Relaxed structures from a DFT study of the reaction O-H* + O-Hf(C5H5)(NMe2)2* → (O)2Hf(C5H5)(NMe2)* + HNMe2 (later ligand exchange; following O-H* + HfCp(NMe2)3 → O-Hf(C5H5)(NMe2)2* + HNMe2; the grafted Hf is bonded to one O and one OH of the surface) on hydroxylated hexagonal La2O3(0001), with 10.0 OH per nm²

They can include metastable forms and reference structures, such as a clean host or a free molecule. Learned potentials proposed many of the starting structures, and made any amorphous part.

A slab (C9H28HfLa36N2O60), relaxed in r2SCAN+rVV10 with the first 45 atoms held:
136
Lattice="11.7859 0 0 -5.893 10.2069 0 0 0 30" pbc="T T F"
O 1.963 1.134 6
O 5.891 1.134 6
O 9.82 1.134 6
O -0.001 4.536 6
O 3.927 4.536 6
O 7.856 4.536 6
O -1.966 7.938 6
O 1.963 7.938 6
O 5.891 7.938 6
La -0.001 2.267 6.603
La 3.928 2.267 6.603
La 7.856 2.267 6.603
La -1.965 5.67 6.603
La 1.963 5.67 6.603
La 5.892 5.67 6.603
La -3.93 9.072 6.603
La -0.001 9.072 6.603
La 3.928 9.072 6.603
O 3.926 0 8.106
O 7.855 0 8.106
O 11.784 0 8.106
O 1.962 3.402 8.106
O 5.891 3.402 8.106
O 9.82 3.402 8.106
O -0.002 6.805 8.106
O 3.926 6.805 8.106
O 7.855 6.805 8.106
La 1.96 1.131 9.585
La 5.888 1.131 9.585
La 9.817 1.131 9.585
La -0.005 4.533 9.585
La 3.924 4.533 9.585
La 7.853 4.533 9.585
La -1.969 7.936 9.585
La 1.96 7.936 9.585
La 5.888 7.936 9.585
O -0.004 2.265 10.241
O 3.924 2.265 10.241
O 7.853 2.265 10.241
O -1.968 5.668 10.241
O 1.96 5.668 10.241
O 5.889 5.668 10.241
O -3.933 9.07 10.241
O -0.004 9.07 10.241
O 3.924 9.07 10.241
O 5.892 1.041 12.026
O 9.882 1.141 12.038
O 4.003 4.559 12.043
O 5.921 7.949 11.966
O 1.867 1.181 12.065
O 7.82 4.562 12.093
O -1.961 7.918 12.127
O 1.89 7.878 12.109
O -0.013 4.575 12.297
La 3.917 2.235 12.688
La 7.879 2.218 12.674
La 5.88 5.769 12.726
La 3.934 9.04 12.735
La -3.974 9.114 12.728
La -0.005 9.067 12.668
La -0.038 2.274 12.792
La -2.066 5.647 12.778
La 2.09 5.639 12.766
O 4.078 7.002 14.143
O 5.935 2.804 14.18
O 9.328 3.151 14.305
O -4.02 7.354 14.335
O 8.099 0.062 14.418
O 3.644 0.327 14.412
O 2.651 3.331 14.378
O 5.551 9.778 14.38
H 5.926 3.674 14.665
O -0.116 8.68 15.032
O 1.667 5.932 15.13
O 6 5.183 15.247
O -1.779 5.785 15.172
O 0.172 2.305 15.285
La 5.883 0.819 15.695
La 9.897 1.213 15.692
La 5.897 7.773 15.696
La 3.747 4.807 15.829
La 2.213 1.469 15.91
La 8.134 4.468 15.964
La -2.141 7.966 15.956
La 1.943 8.062 15.954
La 0.013 4.59 16.09
O 7.663 2.148 16.668
O 4.443 2.555 16.725
O -4.355 9.421 16.728
O 3.976 6.789 17.166
O -1.748 3.517 17.318
O 7.896 6.593 17.266
O -0.051 6.867 17.281
O 3.605 9.612 17.293
O 1.954 3.706 17.375
O -1.623 9.925 17.428
H 7.516 1.996 17.637
H -4.109 9.248 17.643
H 4.438 2.521 17.687
O 1.041 9.645 17.689
H 11.552 0.393 17.888
H 3.97 7.465 17.852
H 0.109 9.483 17.927
H 9.976 2.88 18.057
H 7.825 6.572 18.224
H -0.062 7.024 18.229
H 4.104 0.144 18.271
H 2.105 3.757 18.322
H 0.341 1.957 18.539
C -0.21 1.027 18.775
Hf 2.706 10.149 18.962
H 6.808 3.694 19.071
H 2.186 6.946 19.14
N 10.242 1.3 19.265
H 8.547 3.409 19.26
N 7.346 1.681 19.433
H 5.238 1.975 19.395
H 0.402 0.483 19.523
C 7.569 3.099 19.62
H 5.761 0.334 19.813
C 2.436 7.732 19.84
H 4.668 7.744 19.81
C 6.017 1.388 19.924
C 3.741 8.151 20.189
H -1.043 3.084 20.315
C 10.367 2.063 20.496
H 0.443 8.437 20.531
C 1.52 8.517 20.576
H 7.482 3.407 20.675
H 5.903 1.645 20.991
H 9.412 2.144 21.014
C 3.627 9.195 21.136
H -0.703 1.589 21.19
C 2.253 9.415 21.383
H 4.447 9.727 21.591
H 1.839 10.16 22.046

A slab (C9H28HfLa36N2O60), relaxed in r2SCAN+rVV10 with the first 45 atoms held:
136
Lattice="11.7859 0 0 -5.893 10.2069 0 0 0 30" pbc="T T F"
O 1.963 1.134 6
O 5.891 1.134 6
O 9.82 1.134 6
O -0.001 4.536 6
O 3.927 4.536 6
O 7.856 4.536 6
O -1.966 7.938 6
O 1.963 7.938 6
O 5.891 7.938 6
La -0.001 2.267 6.603
La 3.928 2.267 6.603
La 7.856 2.267 6.603
La -1.965 5.67 6.603
La 1.963 5.67 6.603
La 5.892 5.67 6.603
La -3.93 9.072 6.603
La -0.001 9.072 6.603
La 3.928 9.072 6.603
O 3.926 0 8.106
O 7.855 0 8.106
O 11.784 0 8.106
O 1.962 3.402 8.106
O 5.891 3.402 8.106
O 9.82 3.402 8.106
O -0.002 6.805 8.106
O 3.926 6.805 8.106
O 7.855 6.805 8.106
La 1.96 1.131 9.585
La 5.888 1.131 9.585
La 9.817 1.131 9.585
La -0.005 4.533 9.585
La 3.924 4.533 9.585
La 7.853 4.533 9.585
La -1.969 7.936 9.585
La 1.96 7.936 9.585
La 5.888 7.936 9.585
O -0.004 2.265 10.241
O 3.924 2.265 10.241
O 7.853 2.265 10.241
O -1.968 5.668 10.241
O 1.96 5.668 10.241
O 5.889 5.668 10.241
O -3.933 9.07 10.241
O -0.004 9.07 10.241
O 3.924 9.07 10.241
O 5.876 1.054 12.009
O 1.886 1.16 12.033
O 9.898 1.186 12.038
O 5.886 7.937 11.965
O 3.968 4.577 12.11
O 7.782 4.572 12.093
O -1.908 7.868 12.116
O 1.943 7.907 12.134
O -0.004 4.548 12.227
La 3.899 2.223 12.672
La 7.854 2.213 12.686
La 5.884 5.782 12.736
La -3.954 9.065 12.724
La -0.003 9.079 12.659
La 3.986 9.121 12.742
La 0 2.251 12.808
La -2.053 5.622 12.751
La 2.026 5.638 12.755
O 5.842 2.793 14.204
O -5.706 9.944 14.219
O 2.432 3.174 14.297
O 9.209 3.234 14.328
O -4.032 7.119 14.302
O 4.054 7.308 14.314
O 3.636 0.112 14.359
O 8.163 0.232 14.385
H 5.861 3.663 14.681
O 0.038 8.697 14.991
O -1.636 5.826 15.133
O 1.709 5.826 15.137
O 5.832 5.198 15.248
O -0.082 2.387 15.526
La 1.887 1.187 15.618
La 5.842 0.791 15.766
La 8.065 4.725 15.784
La 5.896 7.786 15.761
La 9.606 1.439 15.885
La 3.652 4.577 15.854
La -1.997 7.996 15.903
La 2.117 8.034 15.863
La 0.018 4.67 16.281
O 3.983 2.205 16.683
O 7.359 2.516 16.711
O 4.39 9.475 16.751
O -4.089 9.357 16.881
O 3.923 6.676 17.177
O 7.901 6.643 17.309
O -0.01 6.952 17.293
O -1.969 3.665 17.413
O 1.679 9.963 17.359
O -1.147 9.655 17.542
H 7.478 2.195 17.613
H 3.979 9.343 17.613
H 4.032 2.315 17.654
O 2.008 4.135 17.686
H -4.069 8.833 17.688
H -0.145 7.537 18.045
H 0.99 9.796 18.017
H -1.866 10.144 17.954
H 3.775 6.663 18.128
H 0.073 1.756 18.288
H 9.436 3.606 18.293
H 7.937 6.495 18.259
H 5.961 3.646 18.364
H 4.791 4.907 18.79
H 1.557 6.697 19.059
C 5.282 4 19.156
H 5.733 1.421 19.341
C 0.475 1.934 19.277
H 2.093 0.422 19.446
N 4.31 2.978 19.527
Hf 2.344 3.662 19.499
C 1.546 1.245 19.884
H -0.737 3.666 19.984
H 5.9 4.301 20.018
C 5.002 1.823 20.06
C 1.999 6.752 20.056
H 2.758 7.553 20.06
C 0.046 2.945 20.17
H 4.308 1.016 20.294
N 2.571 5.476 20.422
H 1.21 7.071 20.758
H 5.559 2.072 20.978
C 1.759 1.809 21.171
C 0.827 2.851 21.351
C 3.187 5.52 21.731
H 3.993 6.269 21.771
H 2.51 1.501 21.883
H 3.63 4.552 21.986
H 0.742 3.488 22.218
H 2.466 5.78 22.523

A slab (C9H28HfLa36N2O60), relaxed in r2SCAN+rVV10 with the first 45 atoms held:
136
Lattice="11.7859 0 0 -5.893 10.2069 0 0 0 30" pbc="T T F"
O 1.963 1.134 6
O 5.892 1.134 6
O 9.82 1.134 6
O -0.001 4.536 6
O 3.927 4.536 6
O 7.856 4.536 6
O -1.966 7.938 6
O 1.963 7.938 6
O 5.892 7.938 6
La -0.001 2.267 6.603
La 3.928 2.267 6.603
La 7.856 2.267 6.603
La -1.965 5.67 6.603
La 1.963 5.67 6.603
La 5.892 5.67 6.603
La -3.93 9.072 6.603
La -0.001 9.072 6.603
La 3.928 9.072 6.603
O 3.926 0 8.106
O 7.855 0 8.106
O 11.784 0 8.106
O 1.962 3.402 8.106
O 5.891 3.402 8.106
O 9.82 3.402 8.106
O -0.002 6.805 8.106
O 3.926 6.805 8.106
O 7.855 6.805 8.106
La 1.96 1.131 9.585
La 5.888 1.131 9.585
La 9.817 1.131 9.585
La -0.005 4.533 9.585
La 3.924 4.533 9.585
La 7.853 4.533 9.585
La -1.969 7.936 9.585
La 1.96 7.936 9.585
La 5.888 7.936 9.585
O -0.004 2.265 10.241
O 3.924 2.265 10.241
O 7.853 2.265 10.241
O -1.968 5.668 10.241
O 1.96 5.668 10.241
O 5.889 5.668 10.241
O -3.933 9.07 10.241
O -0.004 9.07 10.241
O 3.924 9.07 10.241
O 5.877 1.049 12.024
O 1.896 1.161 12.04
O 9.891 1.175 12.047
O 5.882 7.925 11.958
O 3.969 4.57 12.098
O 7.778 4.571 12.072
O -1.914 7.884 12.117
O 1.942 7.91 12.121
O 0.004 4.564 12.285
La 3.9 2.226 12.678
La 7.862 2.227 12.681
La -2.069 5.633 12.741
La 5.883 5.772 12.731
La -3.965 9.075 12.741
La 0.002 9.067 12.653
La 0.001 2.243 12.803
La 2.053 5.656 12.774
La 3.989 9.106 12.754
O 5.873 2.821 14.176
O 6.022 9.833 14.22
O 2.468 3.2 14.329
O 9.198 3.274 14.339
O -4.049 7.134 14.289
O 4.043 7.288 14.319
O 3.639 0.132 14.421
O 8.118 0.289 14.428
H 5.861 3.68 14.674
O 0.041 8.685 15.001
O -1.683 5.883 15.095
O 1.748 5.839 15.159
O -0.105 2.315 15.332
O 5.823 5.203 15.262
La 5.895 0.809 15.691
La 1.944 1.301 15.729
La 5.895 7.815 15.701
La 8.046 4.722 15.813
La 9.615 1.445 15.882
La 3.667 4.577 15.914
La -1.993 8.006 15.903
La 2.059 8.019 15.992
La -0.015 4.611 16.087
O 4.129 2.226 16.656
O 7.419 2.486 16.739
O 4.264 9.394 16.73
O -4.056 9.411 16.923
O 0.002 6.875 17.21
O -1.929 3.731 17.34
O 3.851 6.626 17.308
O -3.865 6.696 17.313
O 1.777 3.582 17.359
O 1.363 9.897 17.502
H 4.377 2.062 17.595
H 4.141 9.114 17.643
H 7.515 2.292 17.694
H -4.084 8.799 17.667
O -1.231 9.705 17.705
H -2.11 10.054 17.897
H -0.038 7.18 18.117
H 2.005 3.437 18.28
H 9.581 3.603 18.251
H 7.966 6.497 18.253
H 3.938 6.562 18.263
H 9.296 0.514 18.422
H 4.537 3.773 18.848
Hf 6.284 0.042 19.135
H 6.258 3.407 19.093
H 9.902 1.956 19.288
H 2.871 2.081 19.298
C 9.237 1.078 19.351
N 4.978 1.767 19.365
C 5.255 3.182 19.455
H 1.561 7.32 19.546
N 7.865 1.425 19.629
H -1.139 7.418 19.701
H 3.363 0.471 19.81
C 3.638 1.526 19.869
H 9.688 0.437 20.136
C -0.439 8.042 20.238
C 0.976 7.993 20.159
H 5.162 3.575 20.481
H 8.357 3.137 20.789
H 3.525 1.833 20.922
C 7.842 2.165 20.876
C 1.49 8.969 21.046
H 6.824 2.359 21.208
C -0.789 9.037 21.176
H 2.534 9.187 21.216
H -1.791 9.308 21.467
H 8.356 1.617 21.686
C 0.398 9.607 21.676
H 6.356 0.2 22.397

A slab (C9H28HfLa36N2O60), relaxed in r2SCAN+rVV10 with the first 45 atoms held:
136
Lattice="11.7859 0 0 -5.893 10.2069 0 0 0 30" pbc="T T F"
O 1.963 1.134 6
O 5.891 1.134 6
O 9.82 1.134 6
O -0.001 4.536 6
O 3.927 4.536 6
O 7.856 4.536 6
O -1.966 7.938 6
O 1.963 7.938 6
O 5.891 7.938 6
La -0.001 2.267 6.603
La 3.928 2.267 6.603
La 7.856 2.267 6.603
La -1.965 5.67 6.603
La 1.963 5.67 6.603
La 5.892 5.67 6.603
La -3.93 9.072 6.603
La -0.001 9.072 6.603
La 3.928 9.072 6.603
O 3.926 0 8.106
O 7.855 0 8.106
O 11.784 0 8.106
O 1.962 3.402 8.106
O 5.891 3.402 8.106
O 9.82 3.402 8.106
O -0.002 6.805 8.106
O 3.926 6.805 8.106
O 7.855 6.805 8.106
La 1.96 1.131 9.585
La 5.888 1.131 9.585
La 9.817 1.131 9.585
La -0.005 4.533 9.585
La 3.924 4.533 9.585
La 7.853 4.533 9.585
La -1.969 7.936 9.585
La 1.96 7.936 9.585
La 5.888 7.936 9.585
O -0.004 2.265 10.241
O 3.924 2.265 10.241
O 7.853 2.265 10.241
O -1.968 5.668 10.241
O 1.96 5.668 10.241
O 5.889 5.668 10.241
O -3.933 9.07 10.241
O -0.004 9.07 10.241
O 3.924 9.07 10.241
O 5.895 1.039 12.018
O 9.882 1.15 12.031
O 4.003 4.566 12.05
O 5.92 7.945 11.964
O 1.871 1.188 12.064
O 7.815 4.559 12.101
O -1.961 7.915 12.126
O 1.885 7.87 12.117
O -0.014 4.572 12.3
La 3.925 2.234 12.694
La 7.875 2.211 12.675
La 5.884 5.771 12.724
La -3.976 9.122 12.727
La -0.011 9.067 12.669
La 3.94 9.053 12.716
La -0.034 2.268 12.802
La -2.068 5.649 12.78
La 2.082 5.631 12.772
O 5.946 2.763 14.201
O 4.036 7.055 14.177
O 9.316 3.126 14.316
O -4.02 7.341 14.311
O 5.575 9.812 14.339
O 8.132 0.006 14.406
O 3.66 0.316 14.396
O 2.667 3.332 14.38
H 5.91 3.641 14.665
O -0.102 8.632 15.034
O 5.984 5.182 15.215
O -1.792 5.757 15.178
O 1.654 5.926 15.158
O 0.176 2.343 15.312
La 5.852 0.77 15.736
La 9.927 1.212 15.696
La 5.907 7.772 15.688
La 3.746 4.804 15.85
La 2.048 8.091 15.83
La 2.237 1.472 15.927
La -2.158 7.953 15.937
La 8.112 4.432 15.956
La 0.003 4.605 16.127
O 7.687 2.077 16.665
O 4.489 2.599 16.73
O -4.423 9.441 16.696
O 7.867 6.581 17.224
O 4.002 6.796 17.157
O -1.779 3.554 17.349
O 3.61 9.598 17.26
O -1.848 10.057 17.311
O 1.958 3.709 17.397
O -0.182 6.971 17.403
H 7.502 1.948 17.63
H -4.015 9.37 17.567
H 4.398 2.457 17.678
O 0.979 9.546 17.679
H 3.975 7.478 17.837
H 11.535 0.388 17.905
H 0.39 8.786 17.856
H 9.93 2.889 18.062
H 7.787 6.593 18.181
H -1.41 10.15 18.161
H 2.119 3.702 18.344
H -0.3 6.743 18.332
H 0.277 1.977 18.534
C -0.258 1.041 18.778
Hf 2.675 10.102 18.926
H 6.677 3.6 19.059
H 2.194 6.903 19.096
N 10.179 1.295 19.242
H 8.426 3.36 19.222
N 7.272 1.6 19.397
H 5.157 1.855 19.4
H 0.352 0.526 19.546
C 7.46 3.023 19.592
H 5.722 0.214 19.764
C 2.442 7.685 19.799
H 4.674 7.73 19.751
C 5.955 1.27 19.9
C 3.744 8.123 20.137
H -1.158 3.093 20.295
C 10.276 2.063 20.474
H 0.447 8.36 20.511
C 1.522 8.454 20.547
H 7.382 3.321 20.651
H 5.853 1.495 20.976
H 9.316 2.121 20.986
C 3.624 9.166 21.084
H -0.787 1.608 21.171
C 2.249 9.365 21.345
H 4.441 9.709 21.532
H 1.83 10.103 22.012

A slab (C7H21HfLa36NO60), relaxed in r2SCAN+rVV10 with the first 45 atoms held:
126
Lattice="11.7859 0 0 -5.893 10.2069 0 0 0 30" pbc="T T F"
O 1.963 1.134 6
O 5.891 1.134 6
O 9.82 1.134 6
O -0.001 4.536 6
O 3.927 4.536 6
O 7.856 4.536 6
O -1.966 7.938 6
O 1.963 7.938 6
O 5.891 7.938 6
La -0.001 2.267 6.603
La 3.928 2.267 6.603
La 7.856 2.267 6.603
La -1.965 5.67 6.603
La 1.963 5.67 6.603
La 5.892 5.67 6.603
La -3.93 9.072 6.603
La -0.001 9.072 6.603
La 3.928 9.072 6.603
O 3.926 0 8.106
O 7.855 0 8.106
O 11.784 0 8.106
O 1.962 3.402 8.106
O 5.891 3.402 8.106
O 9.82 3.402 8.106
O -0.002 6.805 8.106
O 3.926 6.805 8.106
O 7.855 6.805 8.106
La 1.96 1.131 9.585
La 5.888 1.131 9.585
La 9.817 1.131 9.585
La -0.005 4.533 9.585
La 3.924 4.533 9.585
La 7.853 4.533 9.585
La -1.969 7.936 9.585
La 1.96 7.936 9.585
La 5.888 7.936 9.585
O -0.004 2.265 10.241
O 3.924 2.265 10.241
O 7.853 2.265 10.241
O -1.968 5.668 10.241
O 1.96 5.668 10.241
O 5.889 5.668 10.241
O -3.933 9.07 10.241
O -0.004 9.07 10.241
O 3.924 9.07 10.241
O 5.904 1.043 12.004
O 9.885 1.151 12.035
O 5.902 7.959 11.967
O 1.877 1.178 12.065
O 4.01 4.561 12.073
O 7.804 4.57 12.121
O -1.968 7.905 12.135
O 1.886 7.873 12.129
O 0.001 4.564 12.235
La 3.935 2.212 12.692
La 7.878 2.216 12.675
La 5.882 5.8 12.748
La -3.986 9.111 12.747
La -0.024 9.074 12.662
La 3.936 9.062 12.737
La -0.025 2.274 12.793
La -2.039 5.628 12.752
La 2.076 5.623 12.75
O 5.95 2.716 14.235
O 4.026 7.113 14.24
O 9.363 3.166 14.259
O 8.171 0.054 14.444
O 3.631 0.24 14.412
O 2.649 3.271 14.354
O -4.085 7.34 14.356
O 5.617 9.849 14.358
H 5.905 3.604 14.674
O -0.065 8.669 14.996
O -1.75 5.808 15.141
O 1.646 5.854 15.113
O 5.939 5.163 15.197
O 0.149 2.363 15.324
La 9.926 1.24 15.671
La 5.926 0.761 15.824
La 8.107 4.541 15.839
La 3.737 4.726 15.825
La 5.855 7.851 15.78
La 1.98 8 15.834
La 2.193 1.442 15.883
La -2.136 7.998 15.906
La -0.016 4.625 16.193
O 7.663 2.242 16.656
O 4.409 2.501 16.749
O -4.334 9.46 16.79
O 7.856 6.594 17.217
O 3.918 6.703 17.157
O -1.845 3.579 17.333
O -0.036 6.892 17.275
O 4.047 9.553 17.291
O 1.921 3.642 17.398
O -1.619 9.894 17.428
H 7.961 2.102 17.568
H 4.304 2.274 17.679
H -3.921 9.364 17.656
O 1.248 9.657 17.674
H 3.965 7.106 18.026
H -0.898 9.693 18.041
H 9.594 3.066 18.073
H 0.043 7.353 18.115
H 7.891 6.617 18.177
H 2.144 3.653 18.332
Hf 2.807 9.752 18.755
N 8.833 1.571 19.347
H 2.103 6.682 19.273
H 6.764 1.944 19.449
H 10.919 1.413 19.618
H 7.778 3.359 19.787
H 4.678 7.308 19.837
C 7.695 2.268 19.924
C 2.444 7.498 19.896
C 10.059 1.937 20.047
H -1.516 3.015 19.973
C 3.796 7.833 20.178
H 0.54 8.424 20.585
C 1.62 8.405 20.604
H 7.6 2.09 21.008
C 3.799 8.949 21.043
H 10.01 1.692 21.12
C 2.455 9.3 21.305
H 4.675 9.444 21.433
H 2.126 10.121 21.926

A slab (C7H21HfLa36NO60), relaxed in r2SCAN+rVV10 with the first 45 atoms held:
126
Lattice="11.7859 0 0 -5.893 10.2069 0 0 0 30" pbc="T T F"
O 1.963 1.134 6
O 5.891 1.134 6
O 9.82 1.134 6
O -0.001 4.536 6
O 3.927 4.536 6
O 7.856 4.536 6
O -1.966 7.938 6
O 1.963 7.938 6
O 5.891 7.938 6
La -0.001 2.267 6.603
La 3.928 2.267 6.603
La 7.856 2.267 6.603
La -1.965 5.67 6.603
La 1.963 5.67 6.603
La 5.892 5.67 6.603
La -3.93 9.072 6.603
La -0.001 9.072 6.603
La 3.928 9.072 6.603
O 3.926 0 8.106
O 7.855 0 8.106
O 11.784 0 8.106
O 1.962 3.402 8.106
O 5.891 3.402 8.106
O 9.82 3.402 8.106
O -0.002 6.805 8.106
O 3.926 6.805 8.106
O 7.855 6.805 8.106
La 1.96 1.131 9.585
La 5.888 1.131 9.585
La 9.817 1.131 9.585
La -0.005 4.533 9.585
La 3.924 4.533 9.585
La 7.853 4.533 9.585
La -1.969 7.936 9.585
La 1.96 7.936 9.585
La 5.888 7.936 9.585
O -0.004 2.265 10.241
O 3.924 2.265 10.241
O 7.853 2.265 10.241
O -1.968 5.668 10.241
O 1.96 5.668 10.241
O 5.889 5.668 10.241
O -3.933 9.07 10.241
O -0.004 9.07 10.241
O 3.924 9.07 10.241
O 5.902 1.04 12.004
O 9.887 1.159 12.03
O 5.897 7.956 11.964
O 1.88 1.174 12.058
O 4.008 4.562 12.087
O 7.799 4.57 12.12
O -1.962 7.902 12.134
O 1.894 7.879 12.132
O 0.002 4.56 12.228
La 3.931 2.208 12.688
La 7.876 2.216 12.677
La -2.037 5.628 12.745
La 2.065 5.624 12.74
La 5.888 5.802 12.748
La -0.024 9.072 12.661
La 3.949 9.078 12.739
La -0.019 2.266 12.802
La -3.991 9.109 12.754
O 5.928 2.713 14.234
O 2.602 3.242 14.332
O 9.358 3.173 14.258
O 4.031 7.161 14.273
O 5.674 9.882 14.326
O 8.191 0.091 14.443
O 3.621 0.203 14.419
O -4.081 7.319 14.355
H 5.912 3.603 14.672
O -0.03 8.685 15
O -1.719 5.836 15.122
O 1.667 5.849 15.102
O 5.929 5.161 15.187
O 0.11 2.368 15.358
La 9.896 1.268 15.689
La 5.939 0.764 15.833
La 8.116 4.595 15.822
La 3.737 4.69 15.804
La 5.851 7.855 15.794
La 2.016 7.993 15.828
La 2.154 1.425 15.865
La -2.118 8.021 15.891
La -0.006 4.644 16.195
O 7.644 2.302 16.652
O 4.373 2.464 16.741
O -4.324 9.464 16.814
O 3.918 6.627 17.167
O 7.868 6.622 17.216
O 4.116 9.43 17.196
O -1.883 3.7 17.336
O 0.015 6.911 17.274
O 1.91 3.625 17.394
O -1.556 9.862 17.448
H 7.894 2.135 17.569
H 4.269 2.22 17.668
H -3.919 9.339 17.68
O 1.361 9.742 17.664
H 9.633 3.071 18.018
H 3.97 6.966 18.062
H 0.055 7.315 18.144
H -0.833 9.65 18.054
H 7.935 6.608 18.175
H 2.176 3.63 18.317
Hf 2.949 9.704 18.706
H -0.458 1.019 19.112
N 9.276 1.5 19.211
H 2.122 6.675 19.272
H -0.781 2.718 19.474
C 10.654 1.692 19.656
H 7.326 2.117 19.718
H 8.544 3.4 19.828
H 4.71 7.22 19.866
C 2.483 7.489 19.886
C 8.365 2.325 19.991
C 3.842 7.782 20.185
H 0.603 8.493 20.529
C 1.681 8.435 20.566
H 10.771 1.492 20.732
C 3.87 8.91 21.031
H 8.467 2.146 21.073
C 2.535 9.313 21.265
H 4.757 9.379 21.429
H 2.225 10.153 21.868

A slab (C7H21HfLa36NO60), relaxed in r2SCAN+rVV10 with the first 45 atoms held:
126
Lattice="11.7859 0 0 -5.893 10.2069 0 0 0 30" pbc="T T F"
O 1.963 1.134 6
O 5.891 1.134 6
O 9.82 1.134 6
O -0.001 4.536 6
O 3.927 4.536 6
O 7.856 4.536 6
O -1.966 7.938 6
O 1.963 7.938 6
O 5.891 7.938 6
La -0.001 2.267 6.603
La 3.928 2.267 6.603
La 7.856 2.267 6.603
La -1.965 5.67 6.603
La 1.963 5.67 6.603
La 5.892 5.67 6.603
La -3.93 9.072 6.603
La -0.001 9.072 6.603
La 3.928 9.072 6.603
O 3.926 0 8.106
O 7.855 0 8.106
O 11.784 0 8.106
O 1.962 3.402 8.106
O 5.891 3.402 8.106
O 9.82 3.402 8.106
O -0.002 6.805 8.106
O 3.926 6.805 8.106
O 7.855 6.805 8.106
La 1.96 1.131 9.585
La 5.888 1.131 9.585
La 9.817 1.131 9.585
La -0.005 4.533 9.585
La 3.924 4.533 9.585
La 7.853 4.533 9.585
La -1.969 7.936 9.585
La 1.96 7.936 9.585
La 5.888 7.936 9.585
O -0.004 2.265 10.241
O 3.924 2.265 10.241
O 7.853 2.265 10.241
O -1.968 5.668 10.241
O 1.96 5.668 10.241
O 5.889 5.668 10.241
O -3.933 9.07 10.241
O -0.004 9.07 10.241
O 3.924 9.07 10.241
O 5.901 1.043 12.021
O 1.889 1.217 12.046
O 9.862 1.157 12.016
O 5.913 7.938 11.961
O 4.004 4.575 12.074
O 7.807 4.556 12.128
O -1.954 7.893 12.148
O 1.891 7.864 12.136
O -0.004 4.563 12.257
La 3.931 2.226 12.717
La 7.879 2.203 12.701
La -2.038 5.623 12.739
La 5.881 5.788 12.731
La -0.018 9.07 12.655
La 3.952 9.077 12.73
La -3.99 9.159 12.737
La -0.04 2.235 12.811
La 2.063 5.617 12.763
O 5.717 9.925 14.187
O 5.957 2.7 14.273
O 4.086 7.159 14.274
O 3.571 0.28 14.4
O 9.282 3.1 14.358
O 2.711 3.319 14.42
O -4.046 7.448 14.4
O 2.38 10.178 14.514
H 5.903 3.605 14.679
O -0.077 8.723 14.996
O -1.786 5.746 15.134
O 1.676 5.92 15.14
O 5.981 5.164 15.184
O 0.139 2.463 15.276
La 5.884 7.879 15.715
La 10.005 1.202 15.81
La 1.998 8.093 15.844
La 5.831 0.791 15.885
La 2.159 1.468 15.921
La 8.101 4.45 15.894
La 3.758 4.806 15.875
La -2.096 7.937 15.865
La 0.009 4.664 16.198
O 7.68 2.153 16.729
O 4.45 2.598 16.827
O -5.407 10.084 16.906
O 7.81 6.749 17.164
O 4.007 6.803 17.192
O -2.096 10.03 17.22
O -0.185 6.893 17.285
O -1.785 3.501 17.374
O 1.935 3.688 17.423
O 3.563 9.588 17.458
H 7.894 2.077 17.684
O 0.78 9.592 17.734
H 4.249 2.488 17.762
H 3.972 7.45 17.905
H -0.012 7.607 17.913
H -5.521 9.98 17.857
H 7.807 6.781 18.126
H -1.752 9.941 18.114
H 9.726 3.247 18.258
H 2.078 3.704 18.373
Hf 2.282 9.788 18.877
H 2 6.643 19.179
H 6.051 1.769 19.318
N 8.136 1.6 19.506
H 6.866 3.287 19.723
C 6.873 2.198 19.898
C 2.177 7.457 19.869
H 10.182 1.72 19.992
H 4.404 7.588 19.95
H 9.291 3.235 20.221
C 9.219 2.136 20.306
C 3.441 7.958 20.273
H 0.115 8.06 20.454
C 1.182 8.197 20.555
H 6.647 2.046 20.967
C 3.224 9.013 21.184
H 9.097 1.922 21.381
C 1.827 9.16 21.359
H 3.99 9.606 21.663
H 1.342 9.893 21.988
